Relaxed structures from a DFT study of the reaction 2 As (top layer) → As2(g) + a dimer vacancy (desorption of a group V dimer) at the two atoms of one dimer (bare As and bare As) on clean Si(001)-2×1, with its top layer of As

They can include metastable forms and reference structures, such as a clean host or a free molecule. Learned potentials proposed many of the starting structures, and made any amorphous part.

A slab (As16H32Si96), relaxed in r2SCAN+rVV10 with the first 64 atoms held:
144
Lattice="15.3748 0 0 0 15.3748 0 0 0 22.5" pbc="T T F"
H 1.922 0.789 6
H 5.766 0.789 6
H 9.609 0.789 6
H 13.453 0.789 6
H 1.922 3.055 6
H 5.766 3.055 6
H 9.609 3.055 6
H 13.453 3.055 6
H 1.922 4.633 6
H 5.766 4.633 6
H 9.609 4.633 6
H 13.453 4.633 6
H 1.922 6.899 6
H 5.766 6.899 6
H 9.609 6.899 6
H 13.453 6.899 6
H 1.922 8.476 6
H 5.766 8.476 6
H 9.609 8.476 6
H 13.453 8.476 6
H 1.922 10.742 6
H 5.766 10.742 6
H 9.609 10.742 6
H 13.453 10.742 6
H 1.922 12.32 6
H 5.766 12.32 6
H 9.609 12.32 6
H 13.453 12.32 6
H 1.922 14.586 6
H 5.766 14.586 6
H 9.609 14.586 6
H 13.453 14.586 6
Si 1.922 1.922 6.968
Si 5.766 1.922 6.968
Si 9.609 1.922 6.968
Si 13.453 1.922 6.968
Si 1.922 5.766 6.968
Si 5.766 5.766 6.968
Si 9.609 5.766 6.968
Si 13.453 5.766 6.968
Si 1.922 9.609 6.968
Si 5.766 9.609 6.968
Si 9.609 9.609 6.968
Si 13.453 9.609 6.968
Si 1.922 13.453 6.968
Si 5.766 13.453 6.968
Si 9.609 13.453 6.968
Si 13.453 13.453 6.968
Si 0 1.922 8.327
Si 3.844 1.922 8.327
Si 7.687 1.922 8.327
Si 11.531 1.922 8.327
Si 0 5.766 8.327
Si 3.844 5.766 8.327
Si 7.687 5.766 8.327
Si 11.531 5.766 8.327
Si 0 9.609 8.327
Si 3.844 9.609 8.327
Si 7.687 9.609 8.327
Si 11.531 9.609 8.327
Si 0 13.453 8.327
Si 3.844 13.453 8.327
Si 7.687 13.453 8.327
Si 11.531 13.453 8.327
Si 3.887 0 9.684
Si 7.644 0 9.684
Si 11.574 0.001 9.683
Si 15.332 0 9.684
Si 3.887 3.844 9.683
Si 7.644 3.843 9.684
Si 11.574 3.844 9.683
Si 15.332 3.844 9.684
Si 3.886 7.687 9.684
Si 7.643 7.687 9.684
Si 11.574 7.688 9.684
Si 15.332 7.688 9.684
Si 3.888 11.531 9.684
Si 7.645 11.531 9.684
Si 11.574 11.532 9.684
Si 15.332 11.531 9.684
Si 1.922 0 10.933
Si 9.609 0 10.934
Si 1.922 3.844 10.934
Si 9.61 3.844 10.933
Si 1.922 7.688 10.932
Si 9.609 7.686 10.933
Si 1.922 11.531 10.933
Si 9.609 11.53 10.934
Si 5.766 0 11.153
Si 13.453 0.001 11.151
Si 5.767 3.843 11.151
Si 13.452 3.844 11.151
Si 5.765 7.686 11.152
Si 13.453 7.688 11.151
Si 5.766 11.531 11.152
Si 13.453 11.532 11.151
Si 1.922 1.922 12.229
Si 9.608 1.923 12.229
Si 1.922 5.766 12.229
Si 9.609 5.766 12.229
Si 1.921 9.609 12.23
Si 9.607 9.607 12.228
Si 1.921 13.452 12.229
Si 9.608 13.453 12.229
Si 5.766 1.922 12.568
Si 13.453 1.923 12.566
Si 5.765 5.764 12.568
Si 13.452 5.764 12.566
Si 5.765 9.609 12.568
Si 13.453 9.61 12.566
Si 5.765 13.452 12.568
Si 13.452 13.453 12.567
Si 0.169 1.924 13.743
Si 3.673 1.922 13.744
Si 7.859 1.922 13.744
Si 11.359 1.923 13.743
Si 0.171 5.765 13.742
Si 3.672 5.766 13.744
Si 7.858 5.766 13.744
Si 11.36 5.765 13.742
Si 0.169 9.609 13.743
Si 3.673 9.609 13.744
Si 7.857 9.608 13.744
Si 11.359 9.607 13.742
Si 0.171 13.453 13.744
Si 3.672 13.452 13.744
Si 7.858 13.452 13.744
Si 11.36 13.452 13.742
As 0.643 0.001 15.171
As 3.199 0.001 15.171
As 8.331 -0.001 15.17
As 10.887 0 15.168
As 0.642 3.844 15.17
As 3.2 3.844 15.171
As 8.331 3.845 15.172
As 10.888 3.845 15.171
As 0.642 7.687 15.169
As 3.199 7.688 15.171
As 8.331 7.686 15.172
As 10.889 7.686 15.17
As 0.643 11.53 15.172
As 3.201 11.53 15.171
As 8.33 11.53 15.171
As 10.887 11.529 15.17

A slab (As14H32Si96), relaxed in r2SCAN+rVV10 with the first 64 atoms held:
142
Lattice="15.3748 0 0 0 15.3748 0 0 0 22.5" pbc="T T F"
H 1.922 0.789 6
H 5.766 0.789 6
H 9.609 0.789 6
H 13.453 0.789 6
H 1.922 3.055 6
H 5.766 3.055 6
H 9.609 3.055 6
H 13.453 3.055 6
H 1.922 4.633 6
H 5.766 4.633 6
H 9.609 4.633 6
H 13.453 4.633 6
H 1.922 6.899 6
H 5.766 6.899 6
H 9.609 6.899 6
H 13.453 6.899 6
H 1.922 8.476 6
H 5.766 8.476 6
H 9.609 8.476 6
H 13.453 8.476 6
H 1.922 10.742 6
H 5.766 10.742 6
H 9.609 10.742 6
H 13.453 10.742 6
H 1.922 12.32 6
H 5.766 12.32 6
H 9.609 12.32 6
H 13.453 12.32 6
H 1.922 14.586 6
H 5.766 14.586 6
H 9.609 14.586 6
H 13.453 14.586 6
Si 1.922 1.922 6.968
Si 5.766 1.922 6.968
Si 9.609 1.922 6.968
Si 13.453 1.922 6.968
Si 1.922 5.766 6.968
Si 5.766 5.766 6.968
Si 9.609 5.766 6.968
Si 13.453 5.766 6.968
Si 1.922 9.609 6.968
Si 5.766 9.609 6.968
Si 9.609 9.609 6.968
Si 13.453 9.609 6.968
Si 1.922 13.453 6.968
Si 5.766 13.453 6.968
Si 9.609 13.453 6.968
Si 13.453 13.453 6.968
Si 0 1.922 8.327
Si 3.844 1.922 8.327
Si 7.687 1.922 8.327
Si 11.531 1.922 8.327
Si 0 5.766 8.327
Si 3.844 5.766 8.327
Si 7.687 5.766 8.327
Si 11.531 5.766 8.327
Si 0 9.609 8.327
Si 3.844 9.609 8.327
Si 7.687 9.609 8.327
Si 11.531 9.609 8.327
Si 0 13.453 8.327
Si 3.844 13.453 8.327
Si 7.687 13.453 8.327
Si 11.531 13.453 8.327
Si 3.886 0 9.683
Si 7.643 0 9.683
Si 11.576 0 9.683
Si 15.332 0 9.683
Si 3.879 3.839 9.673
Si 7.652 3.849 9.692
Si 11.566 3.849 9.693
Si 15.339 3.839 9.672
Si 3.888 7.687 9.684
Si 7.647 7.687 9.692
Si 11.572 7.687 9.692
Si 15.33 7.687 9.684
Si 3.879 11.536 9.672
Si 7.652 11.526 9.692
Si 11.566 11.526 9.693
Si 15.339 11.536 9.673
Si 1.922 0 10.932
Si 9.609 0 10.931
Si 1.922 3.84 10.929
Si 1.922 7.687 10.93
Si 1.922 11.534 10.929
Si 9.609 3.88 10.973
Si 9.61 7.687 10.954
Si 9.609 11.494 10.973
Si 5.753 3.831 11.13
Si 13.466 3.831 11.13
Si 5.753 11.544 11.13
Si 13.466 11.544 11.13
Si 5.763 0 11.15
Si 13.455 0 11.15
Si 5.764 7.687 11.154
Si 13.455 7.687 11.154
Si 1.922 1.921 12.228
Si 9.609 1.93 12.23
Si 1.922 5.763 12.222
Si 1.922 9.612 12.222
Si 9.609 13.445 12.23
Si 1.922 13.454 12.228
Si 9.611 5.813 12.315
Si 9.61 9.562 12.315
Si 5.736 5.741 12.543
Si 13.482 5.741 12.543
Si 5.736 9.634 12.543
Si 13.482 9.634 12.543
Si 5.761 1.922 12.564
Si 13.457 1.922 12.564
Si 5.761 13.453 12.564
Si 13.457 13.452 12.564
Si 0.172 1.921 13.744
Si 3.671 1.921 13.744
Si 7.855 1.907 13.741
Si 11.364 1.907 13.741
Si 7.781 5.672 13.731
Si 11.439 5.672 13.733
Si 0.179 5.759 13.738
Si 3.665 5.759 13.738
Si 0.179 9.616 13.738
Si 3.665 9.616 13.738
Si 7.78 9.701 13.731
Si 11.438 9.702 13.733
Si 0.172 13.454 13.744
Si 3.671 13.454 13.744
Si 7.854 13.467 13.741
Si 11.364 13.467 13.741
As 0.643 0 15.171
As 3.2 0 15.172
As 8.331 0 15.173
As 10.888 0 15.172
As 0.644 3.842 15.171
As 3.2 3.842 15.17
As 8.329 3.819 15.18
As 10.892 3.819 15.18
As 0.644 7.687 15.161
As 3.2 7.687 15.16
As 0.644 11.533 15.171
As 3.2 11.533 15.17
As 8.327 11.555 15.179
As 10.89 11.556 15.18

A slab (As14H32Si96), relaxed in r2SCAN+rVV10 with the first 64 atoms held:
142
Lattice="15.3748 0 0 0 15.3748 0 0 0 22.5" pbc="T T F"
H 1.922 0.789 6
H 5.766 0.789 6
H 9.609 0.789 6
H 13.453 0.789 6
H 1.922 3.055 6
H 5.766 3.055 6
H 9.609 3.055 6
H 13.453 3.055 6
H 1.922 4.633 6
H 5.766 4.633 6
H 9.609 4.633 6
H 13.453 4.633 6
H 1.922 6.899 6
H 5.766 6.899 6
H 9.609 6.899 6
H 13.453 6.899 6
H 1.922 8.476 6
H 5.766 8.476 6
H 9.609 8.476 6
H 13.453 8.476 6
H 1.922 10.742 6
H 5.766 10.742 6
H 9.609 10.742 6
H 13.453 10.742 6
H 1.922 12.32 6
H 5.766 12.32 6
H 9.609 12.32 6
H 13.453 12.32 6
H 1.922 14.586 6
H 5.766 14.586 6
H 9.609 14.586 6
H 13.453 14.586 6
Si 1.922 1.922 6.968
Si 5.766 1.922 6.968
Si 9.609 1.922 6.968
Si 13.453 1.922 6.968
Si 1.922 5.766 6.968
Si 5.766 5.766 6.968
Si 9.609 5.766 6.968
Si 13.453 5.766 6.968
Si 1.922 9.609 6.968
Si 5.766 9.609 6.968
Si 9.609 9.609 6.968
Si 13.453 9.609 6.968
Si 1.922 13.453 6.968
Si 5.766 13.453 6.968
Si 9.609 13.453 6.968
Si 13.453 13.453 6.968
Si 0 1.922 8.327
Si 3.844 1.922 8.327
Si 7.687 1.922 8.327
Si 11.531 1.922 8.327
Si 0 5.766 8.327
Si 3.844 5.766 8.327
Si 7.687 5.766 8.327
Si 11.531 5.766 8.327
Si 0 9.609 8.327
Si 3.844 9.609 8.327
Si 7.687 9.609 8.327
Si 11.531 9.609 8.327
Si 0 13.453 8.327
Si 3.844 13.453 8.327
Si 7.687 13.453 8.327
Si 11.531 13.453 8.327
Si 3.892 0 9.688
Si 7.654 0 9.698
Si 11.565 0 9.698
Si 15.327 0 9.688
Si 3.886 3.844 9.679
Si 15.333 3.844 9.68
Si 7.658 3.852 9.7
Si 11.561 3.852 9.699
Si 3.871 7.687 9.663
Si 7.627 7.687 9.665
Si 11.589 7.687 9.666
Si 15.348 7.687 9.664
Si 3.885 11.531 9.679
Si 7.658 11.522 9.699
Si 11.561 11.523 9.699
Si 15.333 11.531 9.68
Si 1.922 0 10.933
Si 1.922 3.841 10.93
Si 1.923 7.687 10.927
Si 9.607 7.687 10.87
Si 1.922 11.533 10.93
Si 9.609 0 10.981
Si 9.61 3.89 10.995
Si 9.61 11.485 10.995
Si 5.765 3.844 11.143
Si 13.453 3.844 11.143
Si 5.734 7.687 11.111
Si 13.484 7.687 11.109
Si 5.765 11.531 11.143
Si 13.453 11.53 11.143
Si 5.773 0 11.163
Si 13.446 0 11.164
Si 1.922 1.922 12.228
Si 1.922 5.765 12.221
Si 1.922 9.61 12.221
Si 1.922 13.453 12.229
Si 9.609 1.951 12.27
Si 9.61 5.87 12.277
Si 9.608 9.505 12.277
Si 9.609 13.424 12.271
Si 5.743 5.784 12.531
Si 13.476 5.784 12.531
Si 5.743 9.591 12.531
Si 13.476 9.59 12.531
Si 5.766 1.934 12.573
Si 13.453 1.935 12.574
Si 5.766 13.441 12.574
Si 13.452 13.44 12.574
Si 0.172 1.925 13.744
Si 3.672 1.925 13.744
Si 0.174 5.77 13.731
Si 3.671 5.769 13.731
Si 7.79 5.995 13.718
Si 11.431 6.004 13.718
Si 7.788 9.376 13.719
Si 11.429 9.372 13.717
Si 0.174 9.604 13.731
Si 3.671 9.605 13.731
Si 0.172 13.45 13.744
Si 3.672 13.449 13.744
Si 7.847 1.986 13.772
Si 11.372 1.988 13.771
Si 7.847 13.389 13.773
Si 11.372 13.387 13.772
As 0.643 0 15.17
As 3.2 0 15.17
As 8.341 0 15.181
As 10.877 0.001 15.182
As 0.643 3.851 15.164
As 3.201 3.851 15.164
As 8.342 4.028 15.159
As 10.884 4.029 15.156
As 0.645 7.687 15.16
As 3.2 7.687 15.159
As 8.341 11.347 15.159
As 10.882 11.347 15.157
As 0.643 11.524 15.164
As 3.201 11.524 15.164
